Relaxed surfaces of CNTi2 (R-3m)

Miller indices refer to the conventional cell with roughly a = 3.0 Å, c = 14.8 Å. A slab's termination, or an adsorbate's site, needn't be the most stable one. Unless it was free, the lattice is the bulk crystal's, which may come from another functional.

A (10-14) slab (4 C, 4 N and 8 Ti atoms), relaxed in r2SCAN:
16
Lattice="3.0225 0 0 0 6.0581 0 0 0 21.1318" pbc="T T F"
C 1.511 4.536 7.325
Ti 0 0.004 7.45
N 1.511 1.524 7.361
Ti 0 3.035 7.483
Ti 1.511 1.494 9.527
N 0 3.031 9.456
Ti 1.511 4.565 9.528
C 0 6.054 9.468
Ti 0 0.014 11.604
Ti 0 3.002 11.603
C 1.511 1.512 11.664
N 1.511 4.535 11.676
Ti 1.511 4.531 13.649
Ti 1.511 1.504 13.682
C 0 3.03 13.807
N 0 6.042 13.771

A (10-14) slab with H added as an adsorbate (8 C, 1 H, 8 N and 16 Ti atoms), relaxed in r2SCAN with the first 16 atoms held:
33
Lattice="6.0451 0 0 0 6.0581 0 0 0 21.1318" pbc="T T F"
N 1.511 1.524 6.111
N 4.534 1.524 6.111
C 1.511 4.536 6.075
C 4.534 4.536 6.075
Ti 0 0.004 6.2
Ti 3.023 0.004 6.2
Ti 0 3.035 6.233
Ti 3.023 3.035 6.233
N 0 3.031 8.206
N 3.023 3.031 8.206
C 0 6.054 8.218
C 3.023 6.054 8.218
Ti 1.511 1.494 8.277
Ti 4.534 1.494 8.277
Ti 1.511 4.565 8.278
Ti 4.534 4.565 8.278
Ti 0 0.016 10.35
Ti 3.023 0.014 10.332
Ti 0 3.002 10.341
Ti 3.023 2.998 10.343
C 1.509 1.513 10.412
C 4.536 1.513 10.412
N 1.512 4.535 10.42
N 4.533 4.535 10.42
Ti 1.537 1.476 12.413
Ti 4.508 1.476 12.413
Ti 1.548 4.558 12.368
Ti 4.497 4.558 12.369
N 0 6.034 12.525
N 3.022 6.038 12.535
C 0 3.018 12.641
C 3.022 3.029 12.558
H 0.002 3.247 13.736

A (10-14) slab with S added as an adsorbate (8 C, 8 N, 1 S and 16 Ti atoms), relaxed in r2SCAN with the first 16 atoms held:
33
Lattice="6.0451 0 0 0 6.0581 0 0 0 21.1318" pbc="T T F"
N 1.511 1.524 6.111
N 4.534 1.524 6.111
C 1.511 4.536 6.075
C 4.534 4.536 6.075
Ti 0 0.004 6.2
Ti 3.023 0.004 6.2
Ti 0 3.035 6.233
Ti 3.023 3.035 6.233
N 0 3.031 8.206
N 3.023 3.031 8.206
C 0 6.054 8.218
C 3.023 6.054 8.218
Ti 1.511 1.494 8.277
Ti 4.534 1.494 8.277
Ti 1.511 4.565 8.278
Ti 4.534 4.565 8.278
Ti 0 0.013 10.322
Ti 3.023 0.016 10.361
C 1.512 1.513 10.42
C 4.533 1.513 10.42
Ti 0 2.993 10.353
Ti 3.023 2.984 10.407
N 1.509 4.537 10.422
N 4.536 4.537 10.422
Ti 1.473 4.577 12.382
Ti 4.572 4.577 12.382
N 0 0.003 12.545
Ti 1.487 1.492 12.475
Ti 4.558 1.492 12.475
C 0 3.05 12.536
C 3.023 3.052 12.479
N 3.023 6.025 12.489
S 3.023 2.672 14.203
